Relaxed crystal structures

W3Ge2 (P63/mmc), relaxed in r2SCAN:
{"group": "P6_3/mmc", "cell": {"a": 3.043, "c": 19.626}, "sites": [["W", "2c", "1/3", "2/3", 0.25], ["W", "4f", "1/3", "2/3", 0.0514], ["Ge", "4f", "1/3", "2/3", 0.6527]]}

W3Ge2 (P4/mbm), relaxed in r2SCAN:
{"group": "P4/mbm", "cell": {"a": 6.846, "c": 3.262}, "sites": [["W", "2a", 0, 0, 0], ["W", "4h", 0.1513, 0.6513, 0.5], ["Ge", "4g", 0.3554, 0.8554, 0]]}

V3Ge2 (P4/mbm), no spin, relaxed in r2SCAN:
{"group": "P4/mbm", "cell": {"a": 6.468, "c": 3.335}, "sites": [["V", "2a", 0, 0, 0], ["V", "4h", 0.167, 0.667, 0.5], ["Ge", "4g", 0.3636, 0.8636, 0]]}

W3Ge2 (I4/mmm), relaxed in r2SCAN:
{"group": "I4/mmm", "cell": {"a": 3.246, "c": 14.605}, "sites": [["W", "2a", 0, 0, 0], ["W", "4e", 0, 0, 0.3923], ["Ge", "4e", 0, 0, 0.1961]]}

WGe2 (I4/mmm), no spin, relaxed in r2SCAN:
{"group": "I4/mmm", "cell": {"a": 3.323, "c": 8.179}, "sites": [["W", "2a", 0, 0, 0], ["Ge", "4e", 0, 0, 0.3377]]}

W3Ge2 (C2/m), relaxed in r2SCAN:
{"group": "C2/m", "cell": {"a": 13.492, "b": 4.402, "c": 51.064, "beta": 95.41}, "sites": [["W", "4i", 0.0889, 0, 0.0157], ["W", "4i", 0.4222, 0, 0.0157], ["W", "4i", 0.7555, 0, 0.0157], ["W", "4i", 0.2668, 0, 0.047], ["W", "4i", 0.6002, 0, 0.047], ["W", "4i", 0.9335, 0, 0.047], ["W", "4i", 0.1113, 0, 0.0784], ["W", "4i", 0.4446, 0, 0.0784], ["W", "4i", 0.778, 0, 0.0784], ["W", "4i", 0.2892, 0, 0.1097], ["W", "4i", 0.6225, 0, 0.1097], ["W", "4i", 0.9559, 0, 0.1097], ["W", "4i", 0.1338, 0, 0.1412], ["W", "4i", 0.467, 0, 0.1413], ["W", "4i", 0.8004, 0, 0.1413], ["W", "4i", 0.3113, 0, 0.1721], ["W", "4i", 0.6448, 0, 0.1721], ["W", "4i", 0.9781, 0, 0.1722], ["W", "4i", 0.1551, 0, 0.2037], ["W", "4i", 0.49, 0, 0.2038], ["W", "4i", 0.8225, 0, 0.2038], ["W", "4i", 0.336, 0, 0.2337], ["W", "4i", 0.6642, 0, 0.2338], ["W", "4i", 1.0012, 0, 0.2342], ["Ge", "4i", 0.1836, 0, 0.2627], ["Ge", "4i", 0.5049, 0, 0.2659], ["Ge", "4i", 0.8419, 0, 0.2634], ["Ge", "4i", -0.0084, 0, 0.2997], ["Ge", "4i", 0.7319, 0, 0.3326], ["Ge", "4i", 0.4674, 0, 0.3656], ["Ge", "4i", 0.2017, 0, 0.3977], ["Ge", "4i", 0.9369, 0, 0.4304], ["Ge", "4i", 0.6724, 0, 0.4628], ["Ge", "4i", 0.4076, 0, 0.4955], ["Ge", "4i", 0.1755, 0, 0.3107], ["Ge", "4i", 0.9156, 0, 0.3424], ["Ge", "4i", 0.6519, 0, 0.3744], ["Ge", "4i", 0.3864, 0, 0.4071], ["Ge", "4i", 0.1219, 0, 0.4394], ["Ge", "4i", 0.8571, 0, 0.4721]]}

W3Ge2 (C2/m), relaxed in r2SCAN:
{"group": "C2/m", "cell": {"a": 13.133, "b": 3.244, "c": 54.314, "beta": 89.8}, "sites": [["W", "2a", 0, 0, 0], ["W", "4i", 0.1992, 0, 0.0389], ["W", "4i", 0.3986, 0, 0.0778], ["W", "4i", 0.5979, 0, 0.1168], ["W", "4i", 0.7971, 0, 0.1557], ["W", "4i", 0.9966, 0, 0.1945], ["W", "4i", 0.1955, 0, 0.2337], ["W", "4i", 0.3959, 0, 0.2719], ["W", "4i", 0.5878, 0, 0.3124], ["W", "4i", 0.9182, 0, 0.3142], ["W", "4i", 0.2558, 0, 0.3162], ["W", "4i", 0.7517, 0, 0.3556], ["W", "4i", 0.084, 0, 0.3551], ["W", "4i", 0.4205, 0, 0.3555], ["W", "4i", 0.9178, 0, 0.3966], ["W", "4i", 0.2513, 0, 0.3966], ["W", "4i", 0.5851, 0, 0.3967], ["W", "4i", 0.084, 0, 0.4379], ["W", "4i", 0.4177, 0, 0.438], ["W", "4i", 0.7509, 0, 0.438], ["W", "4i", 0.2502, 0, 0.4793], ["W", "4i", 0.5837, 0, 0.4794], ["W", "4i", 0.917, 0, 0.4794], ["Ge", "4i", 0.3353, 0, -0.0005], ["Ge", "4i", 0.5345, 0, 0.0384], ["Ge", "4i", 0.864, 0, 0.0395], ["Ge", "4i", 0.7339, 0, 0.0774], ["Ge", "4i", 0.0633, 0, 0.0785], ["Ge", "4i", 0.9331, 0, 0.1164], ["Ge", "4i", 0.2625, 0, 0.1174], ["Ge", "4i", 0.1326, 0, 0.1554], ["Ge", "4i", 0.462, 0, 0.1564], ["Ge", "4i", 0.3319, 0, 0.1943], ["Ge", "4i", 0.6614, 0, 0.1957], ["Ge", "4i", 0.5311, 0, 0.2334], ["Ge", "4i", 0.8582, 0, 0.2341], ["Ge", "4i", 0.7376, 0, 0.2759], ["Ge", "4i", 0.058, 0, 0.2739]]}

W5Ge3 (I4/mcm), no spin, relaxed in r2SCAN:
{"group": "I4/mcm", "cell": {"a": 9.821, "c": 5.012}, "sites": [["W", "4b", 0, 0.5, 0.25], ["W", "16k", 0.075, 0.2303, 0], ["Ge", "4a", 0, 0, 0.25], ["Ge", "8h", 0.1695, 0.6695, 0]]}

W3Ge2 (P21/m), relaxed in r2SCAN:
{"group": "P2_1/m", "cell": {"a": 5.524, "b": 4.394, "c": 62.018, "beta": 91.9}, "sites": [["W", "2e", 0.0874, 0.25, 0.0105], ["W", "2e", 0.5874, 0.25, 0.0105], ["W", "2e", 0.2614, 0.75, 0.0315], ["W", "2e", 0.7614, 0.75, 0.0314], ["W", "2e", 0.436, 0.25, 0.0525], ["W", "2e", 0.9358, 0.25, 0.0525], ["W", "2e", 0.1094, 0.75, 0.0734], ["W", "2e", 0.6096, 0.75, 0.0735], ["W", "2e", 0.2839, 0.25, 0.0945], ["W", "2e", 0.7844, 0.25, 0.0945], ["W", "2e", 0.4574, 0.75, 0.1153], ["W", "2e", 0.9581, 0.75, 0.1155], ["W", "2e", 0.1329, 0.25, 0.1365], ["W", "2e", 0.6319, 0.25, 0.1365], ["W", "2e", 0.3054, 0.75, 0.1576], ["W", "2e", 0.804, 0.75, 0.1572], ["W", "2e", 0.4806, 0.25, 0.1787], ["W", "2e", 0.9798, 0.25, 0.1785], ["W", "2e", 0.1512, 0.75, 0.199], ["W", "2e", 0.6534, 0.75, 0.1994], ["W", "2e", 0.3243, 0.25, 0.2203], ["W", "2e", 0.8285, 0.25, 0.22], ["W", "2e", 0.4931, 0.75, 0.2403], ["W", "2e", 0.0118, 0.75, 0.2417], ["Ge", "2e", 0.6669, 0.25, 0.2593], ["Ge", "2e", 0.1862, 0.25, 0.2636], ["Ge", "2e", 0.7987, 0.75, 0.2781], ["Ge", "2e", 0.535, 0.75, 0.3091], ["Ge", "2e", 0.3049, 0.25, 0.3046], ["Ge", "2e", 0.8241, 0.75, 0.3398], ["Ge", "2e", 0.0577, 0.25, 0.3378], ["Ge", "2e", 0.5707, 0.75, 0.3716], ["Ge", "2e", 0.3328, 0.25, 0.3704], ["Ge", "2e", 0.8453, 0.75, 0.4036], ["Ge", "2e", 0.0829, 0.25, 0.4029], ["Ge", "2e", 0.5949, 0.75, 0.4357], ["Ge", "2e", 0.3568, 0.25, 0.4353], ["Ge", "2e", 0.869, 0.75, 0.4679], ["Ge", "2e", 0.1069, 0.25, 0.4676], ["Ge", "2e", 0.6191, 0.75, 0.5001]]}

W3Ge2 (P4/mmm), relaxed in r2SCAN:
{"group": "P4/mmm", "cell": {"a": 3.247, "c": 116.096}, "sites": [["W", "1a", 0, 0, 0], ["W", "2h", 0.5, 0.5, 0.0134], ["W", "2g", 0, 0, 0.0268], ["W", "2h", 0.5, 0.5, 0.0403], ["W", "2g", 0, 0, 0.0537], ["W", "2h", 0.5, 0.5, 0.0671], ["W", "2g", 0, 0, 0.0805], ["W", "2h", 0.5, 0.5, 0.094], ["W", "2g", 0, 0, 0.1074], ["W", "2h", 0.5, 0.5, 0.1209], ["W", "2g", 0, 0, 0.1342], ["W", "2h", 0.5, 0.5, 0.1477], ["W", "2g", 0, 0, 0.1611], ["W", "2h", 0.5, 0.5, 0.1746], ["W", "2g", 0, 0, 0.1879], ["W", "2h", 0.5, 0.5, 0.2012], ["W", "2g", 0, 0, 0.215], ["W", "2h", 0.5, 0.5, 0.2507], ["W", "2g", 0, 0, 0.2862], ["W", "2h", 0.5, 0.5, 0.3218], ["W", "2g", 0, 0, 0.3574], ["W", "2h", 0.5, 0.5, 0.3931], ["W", "2g", 0, 0, 0.4287], ["W", "2h", 0.5, 0.5, 0.4644], ["W", "1b", 0, 0, 0.5], ["Ge", "2h", 0.5, 0.5, 0.2259], ["Ge", "2g", 0, 0, 0.2389], ["Ge", "2g", 0, 0, 0.2621], ["Ge", "2h", 0.5, 0.5, 0.2746], ["Ge", "2h", 0.5, 0.5, 0.2978], ["Ge", "2g", 0, 0, 0.3102], ["Ge", "2g", 0, 0, 0.3334], ["Ge", "2h", 0.5, 0.5, 0.3459], ["Ge", "2h", 0.5, 0.5, 0.369], ["Ge", "2g", 0, 0, 0.3815], ["Ge", "2g", 0, 0, 0.4047], ["Ge", "2h", 0.5, 0.5, 0.4171], ["Ge", "2h", 0.5, 0.5, 0.4403], ["Ge", "2g", 0, 0, 0.4528], ["Ge", "2g", 0, 0, 0.4759], ["Ge", "2h", 0.5, 0.5, 0.4884]]}

W3Ge2 (P21/m), no spin, relaxed in r2SCAN:
{"group": "P2_1/m", "cell": {"a": 5.53, "b": 4.407, "c": 30.369, "beta": 93.9}, "sites": [["W", "2e", 0.0918, 0.25, 0.0213], ["W", "2e", 0.5915, 0.25, 0.0218], ["W", "2e", 0.2726, 0.75, 0.0646], ["W", "2e", 0.7717, 0.75, 0.0639], ["W", "2e", 0.4559, 0.25, 0.1075], ["W", "2e", 0.9555, 0.25, 0.1074], ["W", "2e", 0.1343, 0.75, 0.1492], ["W", "2e", 0.637, 0.75, 0.1501], ["W", "2e", 0.3163, 0.25, 0.1927], ["W", "2e", 0.8202, 0.25, 0.192], ["W", "2e", 0.4921, 0.75, 0.2334], ["W", "2e", 0.0118, 0.75, 0.2363], ["Ge", "2e", 0.6729, 0.25, 0.2724], ["Ge", "2e", 0.1929, 0.25, 0.2806], ["Ge", "2e", 0.8094, 0.75, 0.3106], ["Ge", "2e", 0.5589, 0.75, 0.3742], ["Ge", "2e", 0.3287, 0.25, 0.3644], ["Ge", "2e", 0.8608, 0.75, 0.4371], ["Ge", "2e", 0.0914, 0.25, 0.4316], ["Ge", "2e", 0.6187, 0.75, 0.5023]]}

W3Ge2 (I4/mmm), relaxed in r2SCAN:
{"group": "I4/mmm", "cell": {"a": 3.245, "c": 43.619}, "sites": [["W", "2a", 0, 0, 0], ["W", "4e", 0, 0, 0.0709], ["W", "4e", 0, 0, 0.2028], ["W", "4e", 0, 0, 0.3922], ["W", "4e", 0, 0, 0.4643], ["Ge", "4e", 0, 0, 0.1369], ["Ge", "4e", 0, 0, 0.2667], ["Ge", "4e", 0, 0, 0.3284]]}
